Relaxed crystal structures

CaCoSi (P4/nmm), relaxed in r2SCAN+rVV10:
{"group": "P4/nmm", "origin": 2, "cell": {"a": 3.861, "c": 7.546}, "sites": [["Ca", "2c", 0.25, 0.25, 0.316], ["Co", "2a", 0.75, 0.25, 0], ["Si", "2c", 0.25, 0.25, 0.845]]}

CaAlSi (P-6m2), relaxed in r2SCAN+rVV10:
{"group": "P-6m2", "cell": {"a": 4.188, "c": 4.368}, "sites": [["Ca", "1a", 0, 0, 0], ["Al", "1d", "1/3", "2/3", 0.5], ["Si", "1f", "2/3", "1/3", 0.5]]}

CaGaSi (P-6m2), relaxed in r2SCAN+rVV10:
{"group": "P-6m2", "cell": {"a": 4.105, "c": 4.352}, "sites": [["Ca", "1a", 0, 0, 0], ["Ga", "1d", "1/3", "2/3", 0.5], ["Si", "1f", "2/3", "1/3", 0.5]]}

CaGaSi (P-6m2), relaxed in r2SCAN+rVV10:
{"group": "P-6m2", "cell": {"a": 4.09, "c": 8.818}, "sites": [["Ca", "1a", 0, 0, 0], ["Ca", "1b", 0, 0, 0.5], ["Ga", "2h", "1/3", "2/3", 0.2764], ["Si", "2i", "2/3", "1/3", 0.2314]]}

CaAlSi (P63/mmc), relaxed in r2SCAN+rVV10:
{"group": "P6_3/mmc", "cell": {"a": 4.178, "c": 8.805}, "sites": [["Ca", "2a", 0, 0, 0], ["Al", "2c", "1/3", "2/3", 0.25], ["Si", "2d", "1/3", "2/3", 0.75]]}

CaIrSi3 (I4mm), relaxed in r2SCAN+rVV10:
{"group": "I4mm", "cell": {"a": 4.171, "c": 9.872}, "sites": [["Ca", "2a", 0, 0, 0], ["Ir", "2a", 0, 0, 0.6472], ["Si", "2a", 0, 0, 0.4097], ["Si", "4b", 0, 0.5, 0.2594]]}

Ca2GaAlSi2 (P-6m2), relaxed in r2SCAN+rVV10:
{"group": "P-6m2", "cell": {"a": 4.146, "c": 8.733}, "sites": [["Ca", "2g", 0, 0, 0.2523], ["Al", "1c", "1/3", "2/3", 0], ["Ga", "1d", "1/3", "2/3", 0.5], ["Si", "1e", "2/3", "1/3", 0], ["Si", "1f", "2/3", "1/3", 0.5]]}

CaSi2 (I41/amd), relaxed in r2SCAN+rVV10:
{"group": "I4_1/amd", "origin": 1, "cell": {"a": 4.255, "c": 13.473}, "sites": [["Ca", "4a", 0, 0, 0], ["Si", "8e", 0, 0, 0.415]]}

Ca2GaAlSi2 (P3m1), relaxed in r2SCAN+rVV10:
{"group": "P3m1", "cell": {"a": 4.148, "c": 8.722}, "sites": [["Ca", "1a", 0, 0, 0.252], ["Ca", "1a", 0, 0, 0.7472], ["Al", "1b", "1/3", "2/3", 0.0023], ["Ga", "1b", "1/3", "2/3", 0.4919], ["Si", "1c", "2/3", "1/3", 0.9978], ["Si", "1c", "2/3", "1/3", 0.5046]]}

Ca2GaSi3 (P3m1), relaxed in r2SCAN+rVV10:
{"group": "P3m1", "cell": {"a": 4.06, "c": 8.684}, "sites": [["Ca", "1a", 0, 0, 0.25], ["Ca", "1a", 0, 0, 0.7632], ["Si", "1b", "1/3", "2/3", 0.0213], ["Ga", "1b", "1/3", "2/3", 0.493], ["Si", "1c", "2/3", "1/3", 0.9926], ["Si", "1c", "2/3", "1/3", 0.5174]]}

CaSi2 (P63/mmc), relaxed in r2SCAN+rVV10:
{"group": "P6_3/mmc", "cell": {"a": 3.938, "c": 9.255}, "sites": [["Ca", "2b", 0, 0, 0.25], ["Si", "4f", "1/3", "2/3", 0.032]]}

Ca2GaAlSi2 (P-6m2), relaxed in r2SCAN+rVV10:
{"group": "P-6m2", "cell": {"a": 4.146, "c": 17.421}, "sites": [["Ca", "1a", 0, 0, 0], ["Ca", "1b", 0, 0, 0.5], ["Ca", "2g", 0, 0, 0.2495], ["Ga", "2h", "1/3", "2/3", 0.1073], ["Si", "2i", "2/3", "1/3", 0.1352], ["Al", "2i", "2/3", "1/3", 0.3889], ["Si", "2h", "1/3", "2/3", 0.3658]]}

Ca2GaAlSi2 (Imm2), relaxed in r2SCAN+rVV10:
{"group": "Imm2", "cell": {"a": 4.227, "b": 4.175, "c": 14.528}, "sites": [["Ca", "2a", 0, 0, 0], ["Ca", "2b", 0, 0.5, 0.2455], ["Al", "2a", 0, 0, 0.4146], ["Si", "2a", 0, 0, 0.5806], ["Ga", "2b", 0, 0.5, 0.6657], ["Si", "2b", 0, 0.5, 0.8301]]}
